Relaxed surfaces of Sr2Fe2O5 (Ima2)

Miller indices refer to the conventional cell with roughly a = 15.6 Å, b = 5.7 Å, c = 5.5 Å. A slab's termination, or an adsorbate's site, needn't be the most stable one. Unless it was free, the lattice is the bulk crystal's, which may come from another functional.

A (310) slab (24 Fe, 60 O and 24 Sr atoms), relaxed in r2SCAN with the first 42 atoms held:
108
Lattice="5.5269 0 0 0 23.0118 0 0 0 26.8317" pbc="T T F"
Sr 2.73 9.617 11.367
Sr 5.493 21.123 11.367
O 1.364 7.443 11.498
O 4.128 7.464 11.517
O 4.128 18.949 11.498
O 1.364 18.97 11.517
Fe 5.305 1.893 11.858
Fe 2.542 13.399 11.858
Sr 5.493 5.245 11.959
Sr 2.73 16.75 11.959
O 3.477 2.223 12.158
O 0.713 13.729 12.158
O 2.83 5.075 12.444
O 0.066 16.581 12.444
Fe 5.518 8.418 12.558
Fe 2.755 19.924 12.558
O 0.066 0.254 12.673
O 2.83 11.76 12.673
O 0.713 3.107 12.959
O 3.477 14.613 12.959
Sr 2.73 0.085 13.158
Sr 5.493 11.591 13.158
Fe 2.542 3.437 13.259
Fe 5.305 14.943 13.259
O 1.364 9.393 13.619
O 4.128 9.372 13.6
O 1.364 20.878 13.6
O 4.128 20.899 13.619
Sr 2.73 7.219 13.75
Sr 5.493 18.725 13.75
O 0.066 6.753 13.965
O 2.83 18.259 13.965
Fe 2.755 10.522 14.467
Fe 5.518 22.028 14.467
O 2.83 2.786 14.969
O 0.066 14.292 14.969
Sr 5.493 2.32 15.184
Sr 2.73 13.826 15.184
O 4.128 0.146 15.315
O 1.364 0.167 15.334
O 1.364 11.652 15.315
O 4.128 11.673 15.334
O 5.386 3.385 7.467
O 2.623 14.891 7.467
Sr 5.286 1.16 8.082
Sr 2.522 12.666 8.081
Fe 2.45 9.16 8.248
O 0.683 9.512 8.166
Fe 5.213 20.666 8.248
O 3.447 21.018 8.166
O 3.019 0.939 8.894
O 3.461 10.527 8.931
O 0.255 12.445 8.894
O 0.697 22.032 8.931
Fe 5.508 4.184 9.019
Fe 2.744 15.689 9.019
O 2.854 7.622 9.05
O 0.091 19.128 9.05
Fe 5.32 10.736 9.313
Fe 2.556 22.241 9.313
Sr 5.465 7.443 9.399
Sr 2.702 18.949 9.399
O 4.124 5.146 9.821
O 1.341 5.215 9.776
O 1.36 16.652 9.821
O 4.104 16.72 9.776
Sr 2.713 3.071 9.97
Sr 5.476 14.577 9.97
O 0.119 2.535 10.129
O 2.882 14.041 10.129
Fe 2.748 6.337 10.576
Fe 5.511 17.843 10.576
O 0.016 10.002 11.034
O 2.779 21.508 11.035
Fe 5.301 6.124 15.697
Fe 2.537 17.63 15.697
Sr 5.495 9.456 15.8
Sr 2.732 20.961 15.8
O 3.462 6.383 16.05
O 0.699 17.888 16.05
O 2.769 9.292 16.17
O 0.006 20.798 16.17
O 0.201 4.444 16.376
O 2.965 15.95 16.376
Fe 2.752 0.975 16.559
Fe 5.516 12.481 16.559
O 0.65 7.291 16.906
O 3.413 18.796 16.906
Sr 2.789 4.17 17.02
Sr 0.026 15.676 17.02
Fe 2.51 7.686 17.086
Fe 5.273 19.192 17.086
O 4.174 2.095 17.371
O 1.41 13.601 17.371
O 1.356 2.133 17.52
O 4.119 13.639 17.52
Sr 2.756 11.337 17.591
Sr 5.52 22.843 17.591
O 0.003 11.035 17.679
O 2.766 22.54 17.679
Fe 5.484 3.253 17.983
Fe 2.721 14.759 17.983
O 2.973 7.544 18.813
O 0.21 19.049 18.813
O 4.736 4.509 18.997
O 1.972 16.014 18.997
Sr 5.171 6.769 19.073
Sr 2.408 18.275 19.073

A (010) slab (16 Fe, 40 O and 16 Sr atoms), relaxed in r2SCAN:
72
Lattice="5.5269 0 0 0 15.4588 0 0 0 26.793" pbc="T T F"
O 0.991 7.615 8.025
O 4.183 15.326 7.997
O 0.734 11.579 8.219
Fe 2.449 11.339 8.618
Sr 0.035 1.68 8.974
O 2.88 2.26 8.951
Sr 5.373 9.476 8.982
O 2.834 9.584 9.009
O 2.883 5.692 9.07
Fe 2.42 7.619 9.146
Fe 2.96 0.376 9.193
Sr 5.353 13.578 9.16
Sr 5.365 6.038 9.353
Fe 2.542 3.965 9.6
O 3.251 12.45 9.763
O 0.681 3.824 9.926
O 1.378 15.431 10.133
O 4.13 7.757 10.564
O 4.121 0.212 10.716
O 1.343 7.667 10.721
O 3.467 3.904 11.251
O 0.095 10.074 11.469
Fe 5.32 3.818 11.622
Sr 2.736 9.587 11.672
O 0.082 13.402 11.684
Sr 2.728 13.731 11.774
Fe 5.486 8.144 11.968
Fe 5.5 15.394 12.018
Sr 2.722 1.737 12.116
Sr 2.76 6.163 12.15
O 0.143 2.084 12.224
O 0.155 5.47 12.282
Fe 5.322 11.687 12.318
O 3.548 11.632 12.892
O 1.435 15.312 13.311
O 1.339 8.134 13.443
O 4.102 8.133 13.351
O 4.199 15.312 13.482
O 0.785 11.632 13.902
O 2.919 5.469 14.512
Fe 2.559 11.688 14.476
O 2.907 2.084 14.566
Sr 5.523 6.163 14.644
Sr 5.485 1.736 14.674
Fe 2.723 8.145 14.826
Fe 2.737 15.395 14.774
Sr 5.492 13.73 15.02
Sr 5.501 9.586 15.124
O 2.846 13.403 15.109
Fe 2.557 3.816 15.172
O 2.858 10.074 15.324
O 0.703 3.902 15.541
O 1.358 0.213 16.076
O 4.107 7.667 16.073
O 1.367 7.756 16.229
O 4.142 15.432 16.661
O 3.445 3.821 16.867
O 0.488 12.449 17.029
Fe 5.306 3.963 17.192
Sr 2.602 6.036 17.44
Fe 0.197 0.377 17.599
Fe 5.184 7.618 17.649
Sr 2.59 13.577 17.633
O 0.119 5.691 17.723
Sr 2.799 1.68 17.825
O 0.119 2.261 17.845
Sr 2.611 9.475 17.813
O 0.071 9.583 17.786
Fe 5.214 11.338 18.177
O 3.499 11.579 18.575
O 3.754 7.614 18.769
O 1.419 15.325 18.795

A (310) slab (24 Fe, 60 O and 24 Sr atoms), relaxed in r2SCAN with the first 36 atoms held:
108
Lattice="5.5269 0 0 0 23.0118 0 0 0 26.3495" pbc="T T F"
O 2.83 2.786 11.517
O 0.066 14.292 11.517
Sr 5.493 2.32 11.733
Sr 2.73 13.826 11.733
O 4.128 0.146 11.863
O 1.364 0.167 11.883
O 1.364 11.652 11.863
O 4.128 11.673 11.883
Fe 5.305 6.102 12.224
Fe 2.542 17.608 12.224
Sr 5.493 9.454 12.325
Sr 2.73 20.959 12.325
O 3.477 6.432 12.523
O 0.713 17.938 12.523
O 2.83 9.284 12.81
O 0.066 20.79 12.81
Fe 2.755 1.121 12.924
Fe 5.518 12.627 12.924
O 0.066 4.463 13.038
O 2.83 15.969 13.038
O 0.713 7.316 13.325
O 3.477 18.822 13.325
Sr 2.73 4.294 13.523
Sr 5.493 15.8 13.523
Fe 2.542 7.646 13.624
Fe 5.305 19.152 13.624
O 1.364 2.075 13.965
O 4.128 2.096 13.985
O 1.364 13.602 13.985
O 4.128 13.581 13.965
Sr 2.73 11.428 14.115
Sr 5.493 22.934 14.115
O 0.066 10.962 14.331
O 2.83 22.468 14.331
Fe 5.518 3.225 14.832
Fe 2.755 14.731 14.832
Sr 2.751 9.61 7.934
O 5.502 9.94 7.895
Sr 5.515 21.116 7.934
O 2.738 21.446 7.895
O 1.251 7.661 8.227
O 4.014 19.167 8.227
O 4.223 7.673 8.269
O 1.46 19.179 8.269
O 3.451 2.19 8.573
Sr 5.422 5.507 8.555
O 0.688 13.696 8.573
Sr 2.659 17.013 8.555
Fe 5.222 1.884 8.662
Fe 2.458 13.39 8.662
Fe 5.517 8.597 8.983
Fe 2.754 20.103 8.983
O 0.093 0.205 9.25
O 3.135 5.058 9.307
O 2.856 11.711 9.25
O 0.371 16.564 9.307
O 0.714 3.237 9.368
O 3.477 14.743 9.368
Sr 2.702 0.129 9.721
Fe 2.59 3.409 9.735
Sr 5.466 11.635 9.721
Fe 5.353 14.914 9.735
O 1.332 9.434 10.153
O 4.174 9.386 10.182
O 1.411 20.892 10.182
O 4.095 20.94 10.153
Sr 2.724 7.208 10.288
Sr 5.487 18.714 10.288
O 0.139 6.756 10.561
O 2.903 18.262 10.561
Fe 2.753 10.509 11.054
Fe 5.517 22.015 11.054
O 2.937 7.121 15.315
O 0.174 18.627 15.315
Sr 5.427 6.391 15.385
Sr 2.664 17.897 15.385
O 4.13 4.337 15.719
O 1.346 4.393 15.718
O 1.366 15.843 15.719
O 4.11 15.899 15.718
Fe 5.331 10.344 16.104
Fe 2.567 21.85 16.104
Sr 2.699 2.124 16.183
Sr 5.463 13.63 16.183
O 3.482 10.52 16.425
O 0.719 22.026 16.425
O 0.086 2.027 16.589
O 2.849 13.533 16.589
O 0.151 8.635 16.862
O 2.914 20.141 16.862
Fe 2.741 5.083 16.978
Fe 5.505 16.589 16.978
Fe 5.195 0.352 17.136
Fe 2.432 11.858 17.136
Sr 2.73 8.341 17.241
Sr 5.493 19.847 17.241
O 0.673 11.481 17.264
O 3.437 22.987 17.264
O 1.391 6.23 17.879
O 4.092 6.285 17.875
O 4.154 17.736 17.879
O 1.328 17.791 17.875
Sr 5.492 3.997 17.997
Sr 2.728 15.503 17.997
O 2.781 3.638 18.091
Fe 5.524 7.31 18.15
O 0.018 15.144 18.091
Fe 2.76 18.816 18.15

A (110) slab (16 Fe, 40 O and 16 Sr atoms), relaxed in r2SCAN with the first 30 atoms held:
72
Lattice="5.5269 0 0 0 16.47 0 0 0 26.0664" pbc="T T F"
Sr 5.493 1.386 11.031
Sr 2.73 9.621 11.031
Fe 5.305 7.418 11.345
Fe 2.542 15.653 11.345
O 2.83 1.012 11.383
O 0.066 9.247 11.383
O 1.364 3.548 11.641
O 4.128 11.783 11.641
O 4.128 3.558 11.668
O 1.364 11.793 11.668
Sr 2.73 5.535 12.533
Sr 5.493 13.77 12.533
O 0.066 6.048 12.558
O 2.83 14.283 12.558
Fe 5.518 3.921 13.033
Fe 2.755 12.156 13.033
O 0.066 1.793 13.508
Sr 2.73 2.306 13.533
O 2.83 10.028 13.508
Sr 5.493 10.541 13.533
O 1.364 4.293 14.425
O 4.128 4.283 14.398
O 1.364 12.518 14.398
O 4.128 12.528 14.425
Fe 5.305 0.423 14.721
O 2.83 6.829 14.684
Fe 2.542 8.658 14.721
O 0.066 15.064 14.684
Sr 5.493 6.455 15.035
Sr 2.73 14.69 15.035
O 2.929 7.99 8.005
O 0.426 16.04 8.119
Fe 2.707 9.817 8.16
Sr 2.617 0.581 8.353
Sr 5.421 8.666 8.392
O 1.292 10.563 9.002
O 4.089 10.61 9.054
O 4.019 2.414 9.274
O 1.448 2.462 9.289
Fe 2.545 6.693 9.354
Fe 5.341 14.946 9.368
O 2.866 4.938 9.505
O 0.05 13.105 9.531
Sr 5.491 4.404 9.666
O 0.684 6.864 9.729
Sr 2.716 12.806 9.727
O 3.458 15.152 9.724
Fe 2.756 3.03 10.34
Fe 5.504 11.385 10.284
O 3.477 7.321 10.879
O 0.704 15.511 10.967
O 3.468 0.565 15.1
O 0.714 8.755 15.188
Fe 5.52 13.046 15.727
Fe 2.741 4.691 15.782
O 0.695 0.924 16.343
Sr 5.479 3.27 16.339
O 3.447 9.212 16.337
Sr 2.728 11.672 16.4
O 2.814 2.971 16.536
O 0.102 11.138 16.562
Fe 2.578 1.13 16.698
Fe 5.308 9.383 16.713
O 4.211 13.614 16.777
O 1.256 13.662 16.793
O 1.326 5.466 17.012
O 4.055 5.513 17.065
Sr 2.658 7.41 17.674
Sr 5.381 15.495 17.713
O 3.191 0.036 17.948
Fe 5.47 6.26 17.907
O 0.165 8.086 18.062

A (101) slab (16 Fe, 40 O and 16 Sr atoms), relaxed in r2SCAN with the first 32 atoms held:
72
Lattice="5.682 0 0 0 16.4171 0 0 0 25.2635" pbc="T T F"
O 5.394 2.012 10.555
O 2.553 10.221 10.555
Fe 0.378 3.714 10.858
Fe 3.219 11.922 10.858
O 1.406 7.626 11.006
O 4.247 15.835 11.006
O 4.276 7.872 11.094
O 1.435 16.081 11.094
O 2.017 3.399 11.738
O 5.394 5.221 11.703
O 4.858 11.607 11.738
O 2.553 13.43 11.703
Sr 2.929 5.7 11.768
Sr 0.088 13.909 11.768
Fe 0 7.281 12.359
Fe 2.841 15.49 12.359
Sr 5.594 0.67 12.904
Sr 2.753 8.879 12.904
O 3.129 1.082 13.157
O 0.288 9.29 13.157
Fe 2.463 2.783 13.46
Fe 5.304 10.992 13.46
O 1.435 6.696 13.608
O 4.276 14.905 13.608
O 4.247 6.942 13.696
O 1.406 15.151 13.696
O 0.824 2.469 14.34
O 3.129 4.291 14.305
O 3.665 10.677 14.34
O 0.288 12.5 14.305
Sr 5.594 4.77 14.37
Sr 2.753 12.978 14.37
Sr 5.552 2.26 7.911
Sr 2.711 10.468 7.911
O 3.296 3.04 8.079
O 0.455 11.248 8.079
Fe 2.543 4.554 8.54
Fe 5.384 12.763 8.54
O 4.411 0.214 8.555
O 1.29 0.455 8.641
O 1.57 8.422 8.555
O 4.131 8.663 8.641
O 0.761 4.294 9.058
O 3.602 12.503 9.058
Sr 5.595 6.653 9.191
Sr 2.754 14.862 9.191
O 3.148 6.074 9.278
O 0.307 14.282 9.278
Fe 2.851 8.064 9.714
Fe 0.01 16.273 9.714
Sr 2.93 1.577 10.239
Sr 0.089 9.786 10.239
Fe 2.847 6.56 15.062
Fe 0.006 14.769 15.062
Sr 0.09 8.034 15.506
Sr 2.931 16.242 15.506
O 5.41 0.186 15.583
O 2.569 8.394 15.583
Fe 0.442 1.82 16.099
Fe 3.283 10.028 16.099
O 1.46 5.787 16.326
O 4.301 13.996 16.326
O 4.271 6.032 16.385
O 1.43 14.241 16.385
Sr 2.922 3.811 16.744
Sr 0.081 12.019 16.744
O 2.105 1.628 16.785
O 4.946 9.837 16.785
O 5.375 3.379 16.924
O 2.534 11.588 16.924
Fe 5.664 5.183 17.187
Fe 2.822 13.392 17.187

A (411) slab (32 Fe, 80 O and 32 Sr atoms), relaxed in r2SCAN with the first 56 atoms held:
144
Lattice="7.9266 0 0 -0.4388 22.1384 0 0 0 26.4196" pbc="T T F"
Fe 3.628 8.673 11.498
Fe 7.371 19.742 11.498
Sr 1.903 5.406 11.644
Sr 5.741 5.493 11.559
Sr 5.647 16.475 11.644
Sr 1.558 16.563 11.559
O 1.874 2.761 11.684
O 5.618 13.83 11.684
Fe 3.86 2.84 11.789
Fe 7.823 2.84 11.789
Fe 3.64 13.91 11.789
Fe 7.604 13.91 11.789
Sr 5.851 0.3 11.909
O 5.837 2.943 11.871
Fe 0.206 8.296 11.866
Sr 1.668 11.369 11.909
O 1.654 14.013 11.871
Fe 3.95 19.365 11.866
Sr 2.013 0.213 11.994
Sr 5.757 11.282 11.994
O 7.454 9.67 12.906
O 3.272 20.739 12.906
O 7.894 1.329 13.081
O 0.729 6.998 13.132
O 3.712 12.398 13.081
O 4.473 18.067 13.132
O 3.601 4.454 13.233
O 3.904 9.382 13.187
O 7.345 15.524 13.233
O -0.279 20.452 13.187
O 3.931 1.511 13.268
O 7.675 12.58 13.268
O 0.051 4.167 13.514
O 3.795 15.236 13.514
O 5.874 6.175 13.935
O 1.691 17.244 13.935
Sr 1.887 2.658 14.325
Fe 7.701 5.837 14.265
Sr 5.631 13.727 14.325
Fe 3.518 16.906 14.265
Sr 5.976 2.57 14.411
Sr 1.794 13.639 14.411
O 1.764 10.994 14.45
O 5.508 22.063 14.45
Fe 0.006 0.004 14.555
Fe 3.969 0.004 14.555
O 1.984 0.107 14.637
Fe 4.279 5.46 14.633
Fe -0.213 11.074 14.555
Fe 3.75 11.074 14.555
O 5.727 11.177 14.637
Fe 0.096 16.529 14.633
Sr 5.741 8.534 14.675
Sr 1.558 19.603 14.675
Sr 1.903 8.446 14.761
Sr 5.647 19.515 14.761
O 3.686 7.341 7.989
O 7.43 18.411 7.989
O 7.555 9.597 8.288
O 3.372 20.667 8.288
O 6.469 0.158 8.431
O 1.815 0.792 8.376
O 2.287 11.227 8.431
O 5.559 11.861 8.376
Sr 1.833 8.856 8.552
Sr 5.577 19.925 8.552
O 6.069 5.559 8.713
O 1.886 16.629 8.713
Sr 5.748 8.189 8.781
Sr 1.565 19.259 8.781
Fe 3.506 0.181 8.893
Fe 7.25 11.25 8.893
O 1.663 5.693 9.006
O 5.407 16.762 9.006
Fe 0.196 0.242 9.116
Fe 3.588 5.971 9.127
Fe 3.94 11.312 9.116
Fe 7.331 17.04 9.127
Sr 5.821 2.814 9.248
Sr 1.638 13.883 9.248
Sr 1.845 3.038 9.266
Fe 7.757 5.792 9.332
Sr 5.589 14.108 9.266
Fe 3.574 16.862 9.332
O 3.859 4.231 10.11
O 7.603 15.301 10.11
O 4.433 9.823 10.246
O 0.25 20.892 10.246
O 3.992 1.341 10.312
O 7.765 1.649 10.286
O -0.19 12.41 10.312
O 3.582 12.718 10.286
O 7.801 4.337 10.519
O 7.373 7.247 10.531
O 3.618 15.407 10.519
O 3.191 18.316 10.531
O 3.89 6.948 10.841
O -0.293 18.017 10.841
O 1.791 8.96 11.133
O 5.535 20.029 11.133
O 3.621 6.901 15.591
O 7.365 17.97 15.591
O 7.706 1.613 15.842
O -0.185 9.524 15.752
O 3.523 12.683 15.842
O 3.559 20.593 15.752
O 4.773 4.164 15.891
O 0.59 15.233 15.891
O 0.139 6.506 15.955
O 3.883 17.575 15.955
O 3.844 9.703 16.146
O -0.338 20.772 16.146
O 4.189 1.186 16.315
O 0.006 12.256 16.315
O 1.984 3.099 16.721
O 5.728 14.168 16.721
Fe 3.845 2.904 17.011
Fe -0.088 8.079 16.986
Fe 7.589 13.974 17.011
Fe 3.656 19.148 16.986
Fe 3.649 7.983 17.22
Sr 5.8 10.829 17.183
Sr 2.004 11.004 17.197
Fe 7.393 19.052 17.22
Sr 1.617 21.898 17.183
Sr 5.747 22.073 17.197
Fe 0.305 2.497 17.37
O 6.059 8.183 17.422
Fe 4.049 13.567 17.37
O 1.877 19.252 17.422
O 1.699 8.435 17.451
O 5.443 19.504 17.451
Sr 5.697 5.412 17.956
Sr 1.514 16.481 17.956
Sr 1.983 5.219 18.051
Sr 5.727 16.288 18.051
O 7.714 3.991 18.158
O 3.531 15.061 18.158
O 0.253 1.047 18.35
O 3.997 12.116 18.35
O 4.006 3.77 18.547
O 3.765 6.763 18.491
O -0.177 14.839 18.547
O 7.509 17.833 18.491

A (211) slab (24 Fe, 60 O and 24 Sr atoms), relaxed in r2SCAN with the first 36 atoms held:
108
Lattice="7.9266 0 0 -0.2194 17.3712 0 0 0 25.1672" pbc="T T F"
O 7.674 1.993 11.226
O 7.564 10.678 11.226
O 2.02 3.847 11.343
Sr 1.887 6.319 11.294
O 1.91 12.533 11.343
Sr 1.778 15.004 11.294
Sr 5.976 6.263 11.403
Sr 5.867 14.949 11.403
O 4.124 1.809 11.583
O 4.014 10.495 11.583
Fe 3.847 3.632 11.764
Fe 3.737 12.318 11.764
O 3.931 7.667 12.078
O 3.821 16.353 12.078
Fe 0.425 3.392 12.233
O -0.032 7.899 12.197
Fe 0.316 12.077 12.233
O -0.142 16.585 12.197
Sr 5.96 0.637 12.834
O 7.674 5.026 12.78
Sr 5.851 9.323 12.834
O 7.564 13.711 12.78
Sr 2.123 0.582 12.942
Sr 2.013 9.267 12.942
O 4.124 4.842 13.138
O 4.014 13.528 13.138
O 0.948 2.565 13.846
O 1.984 6.773 13.822
O 0.838 11.25 13.846
O 1.874 15.458 13.822
Fe 0.006 6.881 13.897
Fe 3.969 6.881 13.897
O 5.947 7.005 13.942
Fe -0.104 15.567 13.897
Fe 3.86 15.567 13.897
O 5.837 15.691 13.942
O 5.769 5.633 7.747
O 5.659 14.319 7.747
O 2.41 5.116 8.115
Sr 5.833 8.066 8.076
O 2.3 13.802 8.115
Sr 5.724 16.752 8.076
Sr 1.923 7.792 8.184
Sr 1.813 16.477 8.184
Fe 7.525 5.295 8.33
Fe 7.416 13.981 8.33
O 0.097 0.639 8.51
O -0.013 9.324 8.51
O 3.983 0.984 8.582
O 7.736 3.59 8.555
O 3.873 9.669 8.582
O 7.626 12.275 8.555
Fe 4.118 5.359 8.666
Fe 4.008 14.044 8.666
Sr 1.896 2.619 9.104
Sr 1.786 11.304 9.104
Sr 5.935 2.389 9.446
O 3.907 7.045 9.411
Sr 5.825 11.074 9.446
O 3.798 15.73 9.411
O -0.015 6.651 9.493
O -0.125 15.337 9.493
O 4.651 4.35 10.204
O 4.542 13.036 10.204
O 2.012 0.116 10.438
Fe 3.989 0.117 10.39
Fe 0.048 0.194 10.394
O 5.902 8.675 10.378
O 1.902 8.801 10.438
Fe 3.879 8.803 10.39
Fe -0.062 8.88 10.394
O 5.792 17.361 10.378
O 3.846 0.186 14.623
O 3.737 8.871 14.623
Sr 5.962 4.421 14.799
Sr 5.853 13.107 14.799
Sr 2.102 4.461 14.871
Sr 1.993 13.146 14.871
O 6.119 1.909 14.968
O 6.01 10.595 14.968
Fe 0.021 1.803 15.326
O 0.26 8.668 15.281
Fe -0.089 10.489 15.326
O 0.15 17.354 15.281
O 0.039 5.877 15.626
O -0.071 14.563 15.626
O 4.052 6.1 15.734
O 3.942 14.785 15.734
Fe 4.482 1.494 15.873
Fe 4.372 10.179 15.873
O 3.94 3.288 16.154
O 3.83 11.973 16.154
Sr 6.046 7.502 16.447
Sr 2.283 7.69 16.443
Sr 5.936 16.188 16.447
Sr 2.174 16.376 16.443
O 0.293 3.154 16.522
O 0.184 11.84 16.522
O 4.431 0.327 17.239
Fe 0.112 4.829 17.194
Fe 4.029 4.842 17.181
O 4.321 9.012 17.239
Fe 0.002 13.514 17.194
Fe 3.919 13.527 17.181
O 6.02 5.116 17.45
O 5.91 13.802 17.45
O 2.089 5.255 17.482
O 1.979 13.941 17.482

A (001) slab (16 Fe, 40 O and 16 Sr atoms, net moment 4 μB), relaxed in r2SCAN with the first 32 atoms held:
72
Lattice="5.682 0 0 0 15.4588 0 0 0 26.4537" pbc="T T F"
Fe 0.378 3.865 11.641
Fe 5.304 11.594 11.641
Sr 2.929 1.688 11.829
Sr 2.929 6.042 11.829
Sr 2.753 9.417 11.829
Sr 2.753 13.771 11.829
Fe 0 0 11.854
O 5.394 2.161 11.929
O 5.394 5.569 11.929
Fe 0 7.729 11.854
O 0.288 9.89 11.929
O 0.288 13.298 11.929
O 2.017 3.865 12.576
O 3.665 11.594 12.576
O 1.435 0.131 13.227
O 1.435 7.599 13.227
O 4.247 7.86 13.227
O 4.247 15.328 13.227
Fe 2.463 3.865 14.405
Fe 3.219 11.594 14.405
Fe 2.841 0 14.617
Sr 5.594 1.688 14.593
Sr 5.594 6.042 14.593
Fe 2.841 7.729 14.617
Sr 0.088 9.417 14.593
Sr 0.088 13.771 14.593
O 3.129 2.161 14.693
O 3.129 5.569 14.693
O 2.553 9.89 14.693
O 2.553 13.298 14.693
O 0.824 3.865 15.34
O 4.858 11.594 15.34
O 1.274 0.063 7.914
O 4.408 7.793 7.914
Fe 2.624 0.075 9.105
Sr 5.596 1.7 9.092
O 3.125 2.06 9.143
Sr 5.546 5.986 9.113
Fe 3.058 7.805 9.105
Sr 0.086 9.43 9.092
O 2.557 9.789 9.143
Sr 0.136 13.715 9.113
Fe 2.621 3.827 9.215
Fe 3.061 11.556 9.215
O 3.123 5.571 9.286
O 2.559 13.301 9.286
O 0.823 3.828 9.805
O 4.859 11.557 9.805
O 1.365 7.592 10.317
O 4.317 15.322 10.317
O 1.4 0.167 10.575
O 4.282 7.897 10.575
O 1.429 7.58 15.895
O 4.253 15.309 15.895
O 1.414 0.127 16.196
O 4.269 7.857 16.196
Fe 0.431 3.852 17.205
Fe 5.251 11.582 17.205
Sr 3.002 1.783 17.345
O 5.477 2.031 17.253
O 5.439 5.71 17.293
Sr 2.913 5.953 17.343
Fe 0.152 7.677 17.286
Sr 2.68 9.512 17.345
O 0.205 9.76 17.253
O 0.243 13.439 17.293
Sr 2.769 13.683 17.343
Fe 5.53 15.406 17.286
O 2.084 3.851 17.928
O 3.598 11.581 17.928
O 1.359 7.624 18.48
O 4.323 15.353 18.48

A (011) slab (24 Fe, 60 O and 24 Sr atoms), relaxed in r2SCAN with the first 36 atoms held:
108
Lattice="7.9266 0 0 0 15.4588 0 0 0 25.6382" pbc="T T F"
O 4.37 0.131 11.744
Sr 2.326 1.688 11.662
O 5.241 3.865 11.684
Sr 2.326 6.042 11.662
O 4.37 7.599 11.744
O 0.407 7.86 11.744
Sr 6.289 9.417 11.662
O 1.277 11.594 11.684
Sr 6.289 13.771 11.662
O 0.407 15.328 11.744
Sr 6.415 1.688 11.784
Sr 6.415 6.042 11.784
Sr 2.452 9.417 11.784
Sr 2.452 13.771 11.784
O 2.459 3.865 12.833
O 6.422 11.594 12.833
Fe 4.286 3.865 13.305
Fe 0.322 11.594 13.305
O 0.186 2.161 13.574
O 0.186 5.569 13.574
O 4.149 9.89 13.574
O 4.149 13.298 13.574
Fe 0.445 0 13.722
Fe 4.408 0 13.722
O 2.422 0.131 13.705
O 2.422 7.599 13.705
Fe 0.445 7.729 13.722
Fe 4.408 7.729 13.722
O 6.386 7.86 13.705
O 6.386 15.328 13.705
Fe 0.864 3.865 13.832
Fe 4.828 11.594 13.832
O 4.562 2.161 13.976
O 4.562 5.569 13.976
O 0.599 9.89 13.976
O 0.599 13.298 13.976
O 1.19 3.865 7.594
O 5.153 11.594 7.594
O 0.354 0.02 7.665
O 0.354 7.709 7.665
O 4.317 7.749 7.665
O 4.317 15.439 7.665
Sr 6.289 1.568 7.88
Sr 6.289 6.161 7.88
Sr 2.326 9.298 7.88
Sr 2.326 13.891 7.88
Sr 2.231 1.716 7.966
Sr 2.231 6.013 7.966
Sr 6.195 9.445 7.966
Sr 6.195 13.743 7.966
O 6.269 3.865 8.694
O 2.306 11.594 8.694
Fe 0.206 3.865 9.171
Fe 4.169 11.594 9.171
O 4.073 2.162 9.563
O 4.073 5.568 9.563
O 0.109 9.891 9.563
O 0.109 13.297 9.563
O 6.292 0.105 9.734
O 6.292 7.625 9.734
O 2.329 7.834 9.734
O 2.329 15.354 9.734
Fe 4.305 0.057 9.797
O 0.464 2.133 9.841
O 0.464 5.597 9.841
Fe 4.305 7.673 9.797
Fe 0.341 7.786 9.797
O 4.427 9.862 9.841
O 4.427 13.326 9.841
Fe 0.341 15.402 9.797
Fe 4.753 3.865 9.873
Fe 0.79 11.594 9.873
O 0.503 0.121 15.645
O 1.421 3.865 15.602
O 0.503 7.609 15.645
O 4.466 7.85 15.645
O 5.385 11.594 15.602
O 4.466 15.338 15.645
Sr 6.378 1.673 15.728
Sr 6.378 6.057 15.728
Sr 2.415 9.402 15.728
Sr 2.415 13.786 15.728
Sr 2.596 1.719 15.874
Sr 2.596 6.011 15.874
Sr 6.56 9.448 15.874
Sr 6.56 13.74 15.874
O 6.597 3.865 16.741
O 2.634 11.594 16.741
Fe 0.462 3.865 17.254
Fe 4.425 11.594 17.254
O 4.428 2.223 17.384
O 4.428 5.507 17.384
O 0.465 9.952 17.384
O 0.465 13.236 17.384
Fe 0.52 0.21 17.603
Fe 0.52 7.52 17.603
Fe 4.483 7.939 17.603
Fe 4.483 15.249 17.603
O 6.491 0.069 17.666
O 0.691 2.1 17.668
Fe 5.01 3.865 17.694
O 0.691 5.629 17.668
O 6.491 7.66 17.666
O 2.528 7.798 17.666
O 4.655 9.829 17.668
Fe 1.047 11.594 17.694
O 4.655 13.359 17.668
O 2.528 15.39 17.666

A (100) slab (16 Fe, 40 O and 16 Sr atoms, net moment 4 μB), relaxed in r2SCAN:
72
Lattice="5.5269 0 0 0 11.364 0 0 0 30.8588" pbc="T T F"
Fe 2.588 3.405 7.607
O 0.81 3.701 7.592
O 3.461 4.997 7.584
Fe 5.232 5.082 7.999
O 3.058 2.132 8.761
O 0.05 6.081 9.504
O 2.724 8.51 9.578
O 0.037 11.312 9.598
Sr 5.461 2.457 9.65
Sr 2.746 11.257 9.748
Sr 2.687 5.982 9.768
Sr 5.512 8.649 9.792
O 1.454 4.144 11.301
O 4.071 4.168 11.315
Fe 5.493 5.77 11.494
Fe 2.735 8.549 11.473
Fe 5.513 11.298 11.499
O 1.47 1.524 11.558
O 4.063 1.512 11.608
Fe 2.764 2.866 11.627
O 1.358 9.926 11.595
O 4.109 9.964 11.551
O 1.349 7.106 11.747
O 4.102 7.085 11.71
Sr 5.515 2.906 13.179
Sr 2.715 5.604 13.24
Sr 2.732 11.295 13.25
Sr 5.458 8.659 13.295
O 2.797 3.101 13.646
O 0.049 5.35 13.694
O 0.054 11.198 13.709
O 2.889 8.911 13.881
O 3.461 0.823 15.449
O 0.695 2.037 15.417
Fe 2.527 2.461 15.384
Fe 5.296 6.07 15.407
O 3.461 6.505 15.41
O 0.695 7.719 15.442
Fe 5.296 0.388 15.452
Fe 2.527 8.143 15.475
O 2.889 3.229 16.977
O 0.054 5.516 17.15
O 2.797 8.783 17.213
O 0.049 11.032 17.165
Sr 5.458 2.977 17.564
Sr 2.732 5.613 17.609
Sr 2.715 11.286 17.619
Sr 5.515 8.588 17.68
O 1.349 1.424 19.112
O 4.102 1.403 19.149
Fe 2.764 8.548 19.232
O 1.358 4.244 19.264
O 4.109 4.282 19.308
O 1.47 7.206 19.301
O 4.063 7.194 19.251
Fe 5.493 0.088 19.365
Fe 2.735 2.867 19.385
Fe 5.513 5.616 19.359
O 4.071 9.85 19.544
O 1.454 9.826 19.558
Sr 2.687 0.3 21.09
Sr 5.512 2.967 21.066
Sr 2.746 5.575 21.111
Sr 5.461 8.139 21.208
O 2.724 2.828 21.281
O 0.037 5.63 21.261
O 0.05 0.399 21.355
O 3.058 7.814 22.098
Fe 5.232 10.764 22.86
Fe 2.588 9.087 23.251
O 0.81 9.383 23.266
O 3.461 10.679 23.275
